Relaxed surfaces of Cu3As (I-43d)

Miller indices refer to the conventional cell with roughly a = 9.5 Å. A slab's termination, or an adsorbate's site, needn't be the most stable one. Unless it was free, the lattice is the bulk crystal's, which may come from another functional.

A (110) slab (16 As and 48 Cu atoms), relaxed in PBEsol with the first 24 atoms held:
64
Lattice="8.2289 0 0 -2.743 7.7582 0 0 0 27.1152" pbc="T T F"
Cu 7.072 0.078 11.28
Cu 1.831 4.863 11.419
As 5.313 1.695 11.454
As 1.198 2.43 11.878
As -0.173 6.309 11.878
Cu 3.202 0.984 12.336
As 3.941 5.574 12.302
Cu 5.7 3.957 12.476
Cu 0.837 0.148 12.868
Cu 7.317 2.02 12.934
Cu 2.957 3.388 13.191
Cu 0.214 4.292 13.326
Cu 3.975 7.451 13.789
Cu 4.952 1.978 13.924
Cu 2.209 5.632 14.181
Cu -0.139 6.657 14.247
Cu 4.574 4.754 14.639
Cu 2.603 1.408 14.779
As 6.684 3.634 14.813
As 0.52 0 15.237
As 4.634 0 15.237
Cu 6.718 1.408 15.696
As 2.57 3.634 15.662
Cu 0.459 4.754 15.835
Cu 1.303 3.124 7.364
As 1.258 7.491 7.818
As -0.751 4.04 7.96
Cu 1.871 0.867 8.071
As 3.35 4.027 8.058
Cu 5.387 5.059 8.392
As 5.28 7.394 8.498
Cu 1.369 5.253 8.786
Cu -0.747 6.317 8.891
Cu -0.229 1.921 8.992
Cu 3.869 1.86 8.951
Cu 5.907 0.574 9.073
Cu 5.972 3.036 9.596
Cu 1.823 2.966 9.722
Cu 3.467 5.999 9.751
Cu 1.264 7.344 10.321
Cu 1.366 0.454 10.442
Cu 3.967 3.735 10.639
Cu -0.378 4.2 10.557
Cu 5.884 5.856 10.796
Cu -1.926 5.56 16.32
Cu 4.942 3.046 16.476
Cu 4.086 6.862 16.558
Cu -0.027 7.258 16.673
Cu 1.017 1.7 16.794
Cu 4.931 0.768 17.393
Cu -0.986 3.329 17.364
Cu 3.614 4.703 17.519
Cu 1.315 3.822 18.043
Cu 1.888 6.243 18.123
Cu 3.207 2.328 18.164
Cu -2.024 7.22 18.224
Cu 7.239 1.102 18.329
As -0.275 5.503 18.617
Cu 5.717 4.825 18.723
Cu 2.937 0.114 19.044
As 5.423 2.561 19.057
As 4.06 6.457 19.155
As 1.158 1.744 19.297
Cu 5.254 0.331 19.751

A (100) slab (24 As and 72 Cu atoms), relaxed in PBEsol:
96
Lattice="9.5019 0 0 0 9.5019 0 0 0 27.8386" pbc="T T F"
As 1.861 6.479 6.804
As 7.641 7.773 6.804
Cu 9.069 5.924 7.606
Cu 0.432 8.329 7.606
Cu 6.536 6.022 7.819
Cu 2.966 8.23 7.819
Cu 1.954 0.909 8.091
Cu 7.548 3.842 8.091
Cu 7.675 0.25 8.154
Cu 1.827 4.501 8.154
Cu 3.807 6.102 8.414
Cu 5.695 8.151 8.414
As 4.252 0.463 8.657
Cu 6 2.017 8.683
Cu 3.502 2.734 8.683
As 5.25 4.288 8.657
Cu 1.27 6.644 9.371
Cu 8.232 7.609 9.371
As 0.207 0.318 9.494
As 9.294 4.433 9.494
Cu 8.215 2.115 9.783
Cu 1.286 2.636 9.783
Cu 6.488 0.239 10.341
Cu 3.014 4.512 10.341
Cu 2.667 0.6 10.521
Cu 6.834 4.151 10.521
Cu 5.068 5.873 10.672
Cu 4.434 8.38 10.672
Cu 8.894 6.022 11.223
As 2.732 6.804 11.221
As 6.77 7.449 11.221
Cu 0.608 8.231 11.223
Cu 0.595 1.261 11.808
Cu 8.906 3.49 11.808
As 6.794 2.068 11.875
As 2.707 2.683 11.875
Cu 4.491 1.084 12.152
Cu 5.01 3.667 12.152
Cu 6.788 5.439 12.66
Cu 2.714 8.813 12.66
Cu 3 5.048 12.825
Cu 6.502 9.205 12.825
Cu 1.261 6.844 13.28
Cu 8.241 7.409 13.28
Cu 8.383 1.755 13.631
Cu 1.118 2.995 13.631
As 9.188 5.064 13.572
As 0.314 9.189 13.572
Cu 5.869 1.755 14.207
Cu 3.632 2.995 14.207
As 5.065 5.064 14.266
As 4.437 9.189 14.266
Cu 3.49 6.844 14.559
Cu 6.012 7.409 14.559
Cu 1.751 5.048 15.014
Cu 7.751 9.205 15.014
Cu 7.465 5.439 15.178
Cu 2.037 8.813 15.178
Cu 0.26 1.084 15.686
Cu 9.242 3.667 15.686
Cu 4.155 1.261 16.031
As 7.458 2.068 15.963
As 2.043 2.683 15.963
Cu 5.346 3.49 16.031
Cu 5.359 6.022 16.615
As 2.019 6.804 16.618
As 7.483 7.449 16.618
Cu 4.143 8.231 16.615
Cu 9.185 5.873 17.167
Cu 0.317 8.38 17.167
Cu 2.084 0.6 17.318
Cu 7.418 4.151 17.318
Cu 7.765 0.239 17.497
Cu 1.737 4.512 17.497
Cu 6.037 2.115 18.056
Cu 3.464 2.636 18.056
As 4.544 0.318 18.344
As 4.958 4.433 18.344
Cu 3.481 6.644 18.467
Cu 6.021 7.609 18.467
As 0.499 0.463 19.181
Cu 8.253 2.017 19.155
Cu 1.249 2.734 19.155
As 9.003 4.288 19.181
Cu 0.944 6.102 19.425
Cu 8.557 8.151 19.425
Cu 6.578 0.25 19.684
Cu 2.797 0.909 19.748
Cu 6.705 3.842 19.748
Cu 2.924 4.501 19.684
Cu 7.717 6.022 20.02
Cu 1.785 8.23 20.02
Cu 5.183 5.924 20.233
Cu 4.319 8.329 20.233
As 2.89 6.479 21.034
As 6.612 7.773 21.034

A (211) slab (24 As and 72 Cu atoms), relaxed in PBEsol with the first 36 atoms held:
96
Lattice="8.2289 0 0 0 13.4377 0 0 0 25.7353" pbc="T T F"
Cu 0.459 1.057 10.949
Cu 6.323 2.046 10.907
Cu 2.209 4.672 10.907
Cu 4.574 5.662 10.949
As 2.57 0 11.359
As 6.684 6.719 11.359
Cu 6.718 9.088 11.707
Cu 2.603 11.068 11.707
Cu 4.329 1.313 12.317
Cu 0.214 5.406 12.317
Cu 2.603 8.63 12.501
Cu 6.718 11.527 12.501
As 8.056 2.935 12.563
As 3.941 3.784 12.563
As 0.52 10.078 12.808
As 4.634 10.078 12.808
Cu 7.072 0.598 12.886
Cu 2.957 6.121 12.886
Cu 4.952 7.709 12.956
Cu 0.837 12.448 12.956
Cu 1.586 1.448 13.221
Cu 5.7 5.27 13.221
Cu 5.945 2.761 13.683
Cu 1.831 3.957 13.683
Cu 7.317 7.177 13.792
Cu 3.202 12.979 13.792
Cu 6.718 9.62 14.216
Cu 2.603 10.537 14.216
As 5.313 0.424 14.503
As 1.198 6.295 14.503
Cu 3.58 2.303 14.561
Cu 7.694 4.416 14.561
Cu 3.202 7.775 14.828
Cu 0.837 8.765 14.786
Cu 4.952 11.391 14.786
Cu 7.317 12.381 14.828
As 3.976 0.105 7.358
As 8.09 6.614 7.358
Cu 6.036 7.682 7.373
Cu 1.922 12.475 7.373
Cu 4.052 2.349 8.01
Cu 8.167 4.37 8.01
As 5.234 9.657 8.427
As 1.119 10.499 8.427
Cu 1.273 8.116 8.488
Cu 5.387 12.041 8.488
Cu 8.12 1.911 8.768
As 6.082 3.295 8.755
As 1.967 3.424 8.755
Cu 4.005 4.808 8.768
Cu 2.182 0.98 8.983
Cu 6.297 5.739 8.983
Cu 4.421 7.404 9.18
Cu 0.307 12.753 9.18
Cu 7.122 8.197 9.443
Cu 3.007 11.96 9.443
Cu 3.126 9.508 9.597
Cu 7.241 10.649 9.597
Cu 4.554 0.538 9.829
Cu 0.44 6.181 9.829
Cu 4.015 2.919 10.394
Cu 8.129 3.8 10.394
As 2.503 7.182 10.563
Cu 0.889 9.294 10.639
Cu 5.003 10.863 10.639
As 6.618 12.975 10.563
Cu 0.864 2.371 15.288
Cu 4.978 4.348 15.288
As 5.303 6.729 15.285
As 1.189 13.428 15.285
Cu 7.179 7.927 16.139
Cu 3.065 12.229 16.139
Cu 5.713 2.114 16.18
Cu 1.598 4.605 16.18
As 2.45 9.642 16.445
As 6.564 10.514 16.445
Cu 1.483 7.22 16.814
Cu 5.597 12.936 16.814
Cu 7.744 0.87 16.922
Cu 3.63 5.849 16.922
Cu 3.668 1.123 17.089
As 7.649 3.244 17.077
As 3.534 3.475 17.077
Cu 7.782 5.596 17.089
Cu 4.052 8.196 17.244
Cu 8.166 11.96 17.244
Cu 0.343 9.477 17.5
Cu 4.457 10.68 17.5
Cu 1.531 2.423 17.665
Cu 5.646 4.296 17.665
Cu 1.65 0.05 17.888
Cu 5.764 6.669 17.888
Cu 6.169 9.011 18.211
Cu 2.055 11.146 18.211
As 7.948 7.415 18.621
As 3.834 12.741 18.621
